Relaxed structures: P63/mmc Ta2AlC(0001) on P63mc AlN(10-10)

10 cells of Ta2AlC(0001) on 5 of AlN(10-10), with [14-50] along [2-423]; the film is strained by −0.7% and −4.8% in the plane and +2.2% along its normal. The learned potential PET-MAD placed the film on the substrate, for up to three pairs of terminations. DFT then relaxed up to 6 Å on each side of the interface, with the rest of the substrate held and the rest of the film rigid, and the same atoms of each slab alone.

The interface (90 Al, 20 C, 70 N and 40 Ta atoms), relaxed in r2SCAN+rVV10:
220
Lattice="-6.2031 4.9718 0 -3.1016 -9.9436 0 0 0 44.8" pbc="T T F"
N -6.205 -6.856 6.826
N -3.103 -6.856 6.826
N -6.205 -1.884 6.826
N -3.103 -1.884 6.826
N -6.205 3.088 6.826
Al -6.206 -5.106 7.022
Al -3.104 -5.106 7.022
Al -6.206 -0.134 7.022
Al -3.104 -0.134 7.022
Al -6.206 4.838 7.022
Al -4.653 -7.439 7.592
Al -7.755 -2.468 7.592
Al -4.653 -2.468 7.592
Al -1.552 -2.468 7.592
Al -4.653 2.504 7.592
N -7.757 -4.367 7.655
N -4.655 -4.367 7.655
N -1.553 -4.367 7.655
N -4.655 0.605 7.655
N -1.553 0.605 7.655
N -4.654 -6.879 9.465
Al -7.755 -4.994 9.501
Al -4.654 -4.994 9.501
N -7.755 -1.907 9.465
N -4.654 -1.907 9.465
N -1.552 -1.907 9.465
Al -7.755 -0.022 9.501
Al -4.654 -0.022 9.501
Al -1.552 -0.023 9.501
N -4.654 3.065 9.465
Al -6.204 -7.454 10.347
Al -3.103 -7.454 10.347
Al -6.204 -2.482 10.347
Al -3.103 -2.482 10.347
Al -6.204 2.49 10.347
N -3.103 -9.357 10.351
N -6.205 -4.386 10.351
N -3.103 -4.386 10.351
N -6.205 0.586 10.351
N -3.103 0.586 10.351
N -6.203 -6.878 12.146
N -3.102 -6.878 12.146
Al -6.203 -4.98 12.146
Al -3.102 -4.98 12.146
N -6.203 -1.906 12.146
N -3.102 -1.906 12.146
Al -6.203 -0.008 12.146
Al -3.102 -0.008 12.146
N -6.203 3.066 12.146
Al -6.203 4.963 12.146
Al -4.652 -7.466 13.041
N -7.754 -4.392 13.041
N -4.652 -4.392 13.041
N -1.551 -4.392 13.041
Al -7.754 -2.494 13.041
Al -4.652 -2.494 13.041
Al -1.551 -2.494 13.041
N -4.652 0.58 13.041
N -1.551 0.58 13.041
Al -4.652 2.478 13.041
N -4.652 -6.878 14.832
Al -7.754 -4.98 14.832
Al -4.652 -4.98 14.832
N -7.754 -1.906 14.832
N -4.652 -1.906 14.832
N -1.551 -1.906 14.832
Al -7.754 -0.008 14.832
Al -4.652 -0.008 14.832
Al -1.551 -0.008 14.832
N -4.652 3.066 14.832
N -3.102 -9.364 15.727
Al -3.102 -7.466 15.727
N -6.203 -4.392 15.727
N -3.102 -4.392 15.727
Al -6.203 -2.494 15.727
Al -3.102 -2.494 15.727
N -6.203 0.58 15.727
N -3.102 0.58 15.727
Al -6.203 2.478 15.727
Al -3.102 2.478 15.727
N -6.203 -6.878 17.518
N -3.102 -6.878 17.518
Al -6.203 -4.98 17.518
Al -3.102 -4.98 17.518
N -6.203 -1.906 17.518
N -3.102 -1.906 17.518
Al -6.203 -0.008 17.518
Al -3.102 -0.008 17.518
N -6.203 3.066 17.518
Al -6.203 4.963 17.518
Al -4.652 -7.466 18.413
N -7.754 -4.392 18.413
N -4.652 -4.392 18.413
N -1.551 -4.392 18.413
Al -7.754 -2.494 18.413
Al -4.652 -2.494 18.413
Al -1.551 -2.494 18.413
N -4.652 0.58 18.413
N -1.551 0.58 18.413
Al -4.652 2.478 18.413
N -4.658 -6.881 20.186
Al -7.751 -4.979 20.224
Al -4.668 -4.98 20.216
N -7.755 -1.906 20.193
N -4.636 -1.902 20.191
N -1.541 -1.9 20.19
Al -7.75 -0.008 20.218
Al -4.637 -0.006 20.218
Al -1.548 -0.006 20.232
N -4.644 3.072 20.183
Al -3.109 -7.473 21.072
N -3.114 -4.388 21.09
Al -6.193 -2.494 21.066
Al -3.085 -2.5 21.077
N -6.183 0.59 21.112
Al -6.188 2.479 21.065
Al -3.103 2.488 21.083
N -3.092 -9.372 21.166
N -6.22 -4.385 21.153
N -3.096 0.582 21.167
N -3.162 -6.862 22.817
N -6.21 -6.821 22.834
N -6.166 -1.871 22.803
N -6.164 3.05 22.84
Al -3.183 -4.969 22.89
N -3.028 -1.923 22.862
Al -6.152 -0.004 22.918
Al -6.218 -4.913 23.011
Al -3.067 -0.059 22.982
Al -6.197 4.956 22.985
N -1.572 -4.533 23.722
Al -4.618 -2.439 23.745
Al -7.775 -2.185 23.748
Al -4.686 -7.465 23.773
N -4.659 -4.304 23.827
Al -1.481 -2.62 23.763
Al -4.605 2.505 23.763
N -1.556 0.556 23.919
N -4.62 0.556 23.973
N -7.771 -4.352 24.144
Ta -1.74 -4.818 25.862
Ta -0.283 0.204 25.915
Ta -3.001 1.109 25.948
Ta -4.61 -3.888 26.047
Ta -5.207 -0.85 26.036
Ta -6.884 -5.812 26.067
Ta -7.435 -2.903 26.182
Ta -2.482 -1.876 26.224
Ta -5.92 2.127 26.191
Ta -3.99 -6.829 26.298
C -6.91 -1.189 27.321
C -1.952 -0.184 27.334
C -4.716 0.8 27.3
C -2.883 -8.182 27.411
C -5.72 -7.166 27.35
C -3.471 -5.128 27.359
C -6.27 -4.202 27.376
C -1.367 -3.192 27.402
C -4.161 -2.199 27.39
C -5.381 3.793 27.363
Ta -4.571 -8.508 28.647
Ta -6.42 0.456 28.646
Ta -2.355 -6.473 28.661
Ta -5.191 -5.5 28.652
Ta -7.979 -4.525 28.67
Ta -3.015 -3.523 28.677
Ta -5.804 -2.517 28.657
Ta -0.833 -1.507 28.663
Ta -3.647 -0.512 28.651
Ta -4.248 2.433 28.658
Al -4.077 -6.828 30.923
Al -6.869 -5.834 30.923
Al -1.906 -4.84 30.923
Al -4.698 -3.845 30.923
Al -7.489 -2.851 30.923
Al -2.527 -1.857 30.923
Al -5.318 -0.862 30.923
Al -0.355 0.132 30.923
Al -3.147 1.126 30.923
Al -5.938 2.121 30.923
Ta -4.566 -8.485 33.181
Ta -2.395 -6.496 33.181
Ta -5.187 -5.502 33.181
Ta -7.978 -4.508 33.181
Ta -3.016 -3.513 33.181
Ta -5.807 -2.519 33.181
Ta -0.844 -1.525 33.181
Ta -3.636 -0.53 33.181
Ta -6.427 0.464 33.181
Ta -4.256 2.453 33.181
C -2.9 -8.152 34.478
C -5.691 -7.158 34.478
C -3.52 -5.169 34.478
C -6.311 -4.175 34.478
C -1.349 -3.181 34.478
C -4.14 -2.186 34.478
C -6.932 -1.192 34.478
C -1.969 -0.197 34.478
C -4.761 0.797 34.478
C -5.381 3.78 34.478
Ta -4.022 -6.826 35.764
Ta -6.813 -5.831 35.764
Ta -1.85 -4.837 35.764
Ta -4.642 -3.842 35.764
Ta -7.433 -2.848 35.764
Ta -2.471 -1.854 35.764
Ta -5.262 -0.859 35.764
Ta -0.3 0.135 35.764
Ta -3.091 1.129 35.764
Ta -5.883 2.124 35.764
Al -4.535 -8.484 38.011
Al -2.364 -6.496 38.011
Al -5.156 -5.501 38.011
Al -7.947 -4.507 38.011
Al -2.985 -3.513 38.011
Al -5.776 -2.518 38.011
Al -0.814 -1.524 38.011
Al -3.605 -0.53 38.011
Al -6.396 0.465 38.011
Al -4.225 2.454 38.011

The strained slab of P63/mmc Ta2AlC(0001) alone (20 Al, 20 C and 40 Ta atoms), relaxed in r2SCAN+rVV10:
80
Lattice="-6.2031 4.9718 0 -3.1016 -9.9436 0 0 0 25.6" pbc="T T F"
Ta -3.961 -6.916 6.889
Ta -6.752 -5.922 6.889
Ta -1.79 -4.927 6.889
Ta -4.581 -3.933 6.889
Ta -7.373 -2.938 6.889
Ta -2.41 -1.944 6.889
Ta -5.202 -0.95 6.889
Ta -0.239 0.045 6.889
Ta -3.031 1.039 6.889
Ta -5.822 2.033 6.889
C -2.84 -8.24 8.133
C -5.632 -7.246 8.133
C -3.461 -5.257 8.133
C -6.252 -4.263 8.133
C -1.29 -3.268 8.133
C -4.081 -2.274 8.133
C -6.873 -1.28 8.133
C -1.91 -0.285 8.133
C -4.701 0.709 8.133
C -5.322 3.692 8.133
Ta -4.509 -8.571 9.422
Ta -2.338 -6.582 9.422
Ta -5.129 -5.588 9.422
Ta -7.921 -4.593 9.422
Ta -2.958 -3.599 9.422
Ta -5.749 -2.604 9.422
Ta -0.787 -1.61 9.422
Ta -3.578 -0.616 9.422
Ta -6.37 0.379 9.422
Ta -4.199 2.368 9.422
Al -4.024 -6.918 11.692
Al -6.815 -5.923 11.692
Al -1.853 -4.929 11.692
Al -4.644 -3.935 11.692
Al -7.436 -2.94 11.692
Al -2.473 -1.946 11.692
Al -5.265 -0.951 11.692
Al -0.302 0.043 11.692
Al -3.093 1.037 11.692
Al -5.885 2.032 11.692
Ta -4.513 -8.574 13.951
Ta -2.342 -6.586 13.951
Ta -5.133 -5.591 13.951
Ta -7.925 -4.597 13.951
Ta -2.962 -3.603 13.951
Ta -5.753 -2.608 13.951
Ta -0.791 -1.614 13.951
Ta -3.582 -0.619 13.951
Ta -6.374 0.375 13.951
Ta -4.203 2.364 13.951
C -2.846 -8.242 15.247
C -5.638 -7.247 15.247
C -3.466 -5.258 15.247
C -6.258 -4.264 15.247
C -1.295 -3.27 15.247
C -4.087 -2.275 15.247
C -6.878 -1.281 15.247
C -1.916 -0.287 15.247
C -4.707 0.708 15.247
C -5.327 3.691 15.247
Ta -3.968 -6.915 16.533
Ta -6.76 -5.921 16.533
Ta -1.797 -4.926 16.533
Ta -4.588 -3.932 16.533
Ta -7.38 -2.937 16.533
Ta -2.417 -1.943 16.533
Ta -5.209 -0.949 16.533
Ta -0.246 0.046 16.533
Ta -3.038 1.04 16.533
Ta -5.829 2.034 16.533
Al -4.482 -8.574 18.78
Al -2.311 -6.585 18.78
Al -5.102 -5.591 18.78
Al -7.894 -4.596 18.78
Al -2.931 -3.602 18.78
Al -5.723 -2.607 18.78
Al -0.76 -1.613 18.78
Al -3.551 -0.619 18.78
Al -6.343 0.376 18.78
Al -4.172 2.364 18.78

The interface (90 Al, 20 C, 70 N and 40 Ta atoms), relaxed in r2SCAN+rVV10:
220
Lattice="-6.2031 4.9718 0 -3.1016 -9.9436 0 0 0 44.8" pbc="T T F"
N -6.205 -6.856 6.857
N -3.103 -6.856 6.857
N -6.205 -1.884 6.857
N -3.103 -1.884 6.857
N -6.205 3.088 6.857
Al -6.206 -5.106 7.053
Al -3.104 -5.106 7.053
Al -6.206 -0.134 7.053
Al -3.104 -0.134 7.053
Al -6.206 4.838 7.053
Al -4.653 -7.439 7.623
Al -7.755 -2.468 7.623
Al -4.653 -2.468 7.623
Al -1.552 -2.468 7.623
Al -4.653 2.504 7.623
N -7.757 -4.367 7.686
N -4.655 -4.367 7.686
N -1.553 -4.367 7.686
N -4.655 0.605 7.686
N -1.553 0.605 7.686
N -4.654 -6.879 9.496
Al -7.755 -4.994 9.532
Al -4.654 -4.994 9.532
N -7.755 -1.907 9.496
N -4.654 -1.907 9.496
N -1.552 -1.907 9.496
Al -7.755 -0.022 9.532
Al -4.654 -0.022 9.532
Al -1.552 -0.023 9.532
N -4.654 3.065 9.496
N -3.103 -9.357 10.383
Al -6.204 -7.454 10.379
Al -3.103 -7.454 10.379
N -6.205 -4.386 10.383
N -3.103 -4.386 10.383
Al -6.204 -2.482 10.379
Al -3.103 -2.482 10.379
N -6.205 0.586 10.383
N -3.103 0.586 10.383
Al -6.204 2.49 10.379
N -6.203 -6.878 12.177
N -3.102 -6.878 12.177
Al -6.203 -4.98 12.177
Al -3.102 -4.98 12.177
N -6.203 -1.906 12.177
N -3.102 -1.906 12.177
Al -6.203 -0.008 12.177
Al -3.102 -0.008 12.177
N -6.203 3.066 12.177
Al -6.203 4.963 12.177
Al -4.652 -7.466 13.072
N -7.754 -4.392 13.072
N -4.652 -4.392 13.072
N -1.551 -4.392 13.072
Al -7.754 -2.494 13.072
Al -4.652 -2.494 13.072
Al -1.551 -2.494 13.072
N -4.652 0.58 13.072
N -1.551 0.58 13.072
Al -4.652 2.478 13.072
N -4.652 -6.878 14.863
Al -7.754 -4.98 14.863
Al -4.652 -4.98 14.863
N -7.754 -1.906 14.863
N -4.652 -1.906 14.863
N -1.551 -1.906 14.863
Al -7.754 -0.008 14.863
Al -4.652 -0.008 14.863
Al -1.551 -0.008 14.863
N -4.652 3.066 14.863
N -3.102 -9.364 15.759
Al -3.102 -7.466 15.759
N -6.203 -4.392 15.759
N -3.102 -4.392 15.759
Al -6.203 -2.494 15.759
Al -3.102 -2.494 15.759
N -6.203 0.58 15.759
N -3.102 0.58 15.759
Al -6.203 2.478 15.759
Al -3.102 2.478 15.759
N -6.203 -6.878 17.549
N -3.102 -6.878 17.549
Al -6.203 -4.98 17.549
Al -3.102 -4.98 17.549
N -6.203 -1.906 17.549
N -3.102 -1.906 17.549
Al -6.203 -0.008 17.549
Al -3.102 -0.008 17.549
N -6.203 3.066 17.549
Al -6.203 4.963 17.549
Al -4.652 -7.466 18.445
N -7.754 -4.392 18.445
N -4.652 -4.392 18.445
N -1.551 -4.392 18.445
Al -7.754 -2.494 18.445
Al -4.652 -2.494 18.445
Al -1.551 -2.494 18.445
N -4.652 0.58 18.445
N -1.551 0.58 18.445
Al -4.652 2.478 18.445
N -4.652 -6.876 20.227
Al -7.75 -4.98 20.238
Al -4.649 -4.976 20.247
N -7.754 -1.895 20.224
N -4.65 -1.901 20.224
N -1.549 -1.9 20.226
N -4.655 3.066 20.214
Al -7.752 0.001 20.252
Al -4.655 -0.006 20.264
Al -1.549 -0.002 20.259
Al -3.098 -7.463 21.112
N -6.202 -4.388 21.147
Al -6.203 -2.488 21.106
Al -3.1 -2.477 21.114
Al -6.199 2.478 21.104
Al -3.11 2.463 21.094
N -3.086 -9.355 21.151
N -3.1 -4.378 21.162
N -6.208 0.583 21.189
N -3.103 0.573 21.188
N -6.247 -6.893 22.846
N -3.087 -6.871 22.887
Al -6.199 -5.013 22.939
N -6.186 -1.894 22.875
N -3.111 -1.859 22.894
N -6.189 3.11 22.857
Al -3.084 -4.984 22.97
Al -9.256 -4.949 22.966
Al -6.236 0.001 23.027
Al -3.112 0.036 23.043
Al -1.533 -2.396 23.746
Al -4.688 -7.401 23.768
Al -4.641 -2.56 23.765
Al -7.728 -2.499 23.771
Al -4.677 2.492 23.819
N -4.653 -4.515 23.879
N -7.694 -4.397 23.902
N -1.602 -4.267 23.917
N -1.472 0.64 23.879
N -4.706 0.58 23.978
Al -4.585 -5.312 25.767
Al -7.465 -4.652 25.838
Al -1.113 0.791 25.807
Al -1.894 -4.054 25.881
Al -4.997 0.369 25.932
Al -6.284 -7.378 26.103
Al -7.745 -1.757 26.137
Al -6.113 3.111 26.121
Al -5.182 -2.537 26.206
Al -2.864 -1.379 26.155
Ta -3.34 -7.061 28.207
Ta -8.898 -5.059 28.191
Ta -3.86 -4.041 28.183
Ta -7.262 -0.109 28.244
Ta -2.385 0.894 28.191
Ta -6.083 -5.986 28.281
Ta -6.716 -3.083 28.304
Ta -4.498 -1.074 28.35
Ta -5.115 1.902 28.317
Ta -1.685 -2.123 28.381
C -4.975 -7.373 29.516
C -2.77 -5.402 29.489
C -5.539 -4.37 29.548
C -8.4 -3.391 29.514
C -1.232 -0.405 29.548
C -3.389 -2.42 29.591
C -6.188 -1.426 29.585
C -3.999 0.58 29.599
C -6.778 1.539 29.598
C -4.644 3.584 29.556
Ta -3.838 -8.693 30.822
Ta -4.443 -5.713 30.822
Ta -7.249 -4.709 30.839
Ta -2.27 -3.762 30.844
Ta -7.874 -1.749 30.829
Ta -5.061 -2.748 30.866
Ta -2.882 -0.75 30.87
Ta -5.679 0.236 30.876
Ta -3.502 2.251 30.852
Ta -6.291 3.24 30.863
Al -3.345 -7.045 33.104
Al -6.136 -6.051 33.104
Al -8.928 -5.057 33.104
Al -3.965 -4.062 33.104
Al -6.756 -3.068 33.104
Al -1.794 -2.074 33.104
Al -4.585 -1.079 33.104
Al -7.377 -0.085 33.104
Al -2.414 0.91 33.104
Al -5.206 1.904 33.104
Ta -3.833 -8.698 35.356
Ta -4.454 -5.715 35.356
Ta -7.245 -4.721 35.356
Ta -2.282 -3.726 35.356
Ta -5.074 -2.732 35.356
Ta -7.865 -1.738 35.356
Ta -2.903 -0.743 35.356
Ta -5.694 0.251 35.356
Ta -3.523 2.24 35.356
Ta -6.314 3.234 35.356
C -4.955 -7.372 36.669
C -2.784 -5.384 36.669
C -5.575 -4.389 36.669
C -8.367 -3.395 36.669
C -3.404 -2.401 36.669
C -6.195 -1.406 36.669
C -1.233 -0.412 36.669
C -4.024 0.583 36.669
C -6.816 1.577 36.669
C -4.645 3.566 36.669
Ta -3.296 -7.04 37.975
Ta -6.088 -6.045 37.975
Ta -8.879 -5.051 37.975
Ta -3.917 -4.057 37.975
Ta -6.708 -3.062 37.975
Ta -1.746 -2.068 37.975
Ta -4.537 -1.074 37.975
Ta -7.328 -0.079 37.975
Ta -2.366 0.915 37.975
Ta -5.157 1.909 37.975

The strained slab of P63/mmc Ta2AlC(0001) alone (20 Al, 20 C and 40 Ta atoms), relaxed in r2SCAN+rVV10:
80
Lattice="-6.2031 4.9718 0 -3.1016 -9.9436 0 0 0 25.6" pbc="T T F"
Al -3.744 -8.703 6.826
Al -4.364 -5.72 6.826
Al -7.156 -4.725 6.825
Al -2.193 -3.731 6.826
Al -4.984 -2.737 6.825
Al -7.777 -1.743 6.826
Al -2.814 -0.748 6.826
Al -5.605 0.247 6.827
Al -3.434 2.235 6.825
Al -6.225 3.23 6.825
Ta -3.249 -7.051 9.083
Ta -6.04 -6.057 9.083
Ta -8.831 -5.062 9.083
Ta -3.869 -4.068 9.083
Ta -6.66 -3.074 9.083
Ta -1.698 -2.079 9.083
Ta -4.489 -1.085 9.083
Ta -7.28 -0.09 9.083
Ta -2.318 0.904 9.083
Ta -5.109 1.898 9.083
C -4.92 -7.375 10.37
C -2.749 -5.386 10.37
C -5.54 -4.392 10.37
C -8.332 -3.398 10.37
C -3.369 -2.403 10.37
C -6.16 -1.409 10.37
C -1.198 -0.414 10.37
C -3.989 0.58 10.37
C -6.781 1.574 10.37
C -4.61 3.563 10.37
Ta -3.796 -8.701 11.667
Ta -4.417 -5.718 11.667
Ta -7.208 -4.723 11.667
Ta -2.246 -3.729 11.667
Ta -5.037 -2.735 11.667
Ta -7.828 -1.74 11.667
Ta -2.866 -0.746 11.667
Ta -5.657 0.249 11.667
Ta -3.486 2.237 11.667
Ta -6.278 3.232 11.667
Al -3.315 -7.046 13.917
Al -6.106 -6.052 13.917
Al -8.897 -5.058 13.917
Al -3.935 -4.063 13.917
Al -6.726 -3.069 13.917
Al -1.764 -2.075 13.917
Al -4.555 -1.08 13.917
Al -7.347 -0.086 13.917
Al -2.384 0.909 13.917
Al -5.175 1.903 13.917
Ta -3.803 -8.699 16.169
Ta -4.423 -5.716 16.169
Ta -7.215 -4.721 16.169
Ta -2.252 -3.727 16.169
Ta -5.044 -2.733 16.169
Ta -7.835 -1.739 16.169
Ta -2.873 -0.744 16.169
Ta -5.664 0.25 16.169
Ta -3.493 2.239 16.169
Ta -6.284 3.233 16.169
C -4.925 -7.373 17.482
C -2.754 -5.385 17.482
C -5.545 -4.39 17.482
C -8.336 -3.396 17.482
C -3.374 -2.401 17.482
C -6.165 -1.407 17.482
C -1.203 -0.413 17.482
C -3.994 0.582 17.482
C -6.786 1.576 17.482
C -4.615 3.565 17.482
Ta -3.266 -7.041 18.788
Ta -6.058 -6.046 18.788
Ta -8.849 -5.052 18.788
Ta -3.886 -4.058 18.788
Ta -6.678 -3.063 18.788
Ta -1.715 -2.069 18.788
Ta -4.507 -1.075 18.788
Ta -7.298 -0.08 18.788
Ta -2.336 0.914 18.788
Ta -5.127 1.909 18.788
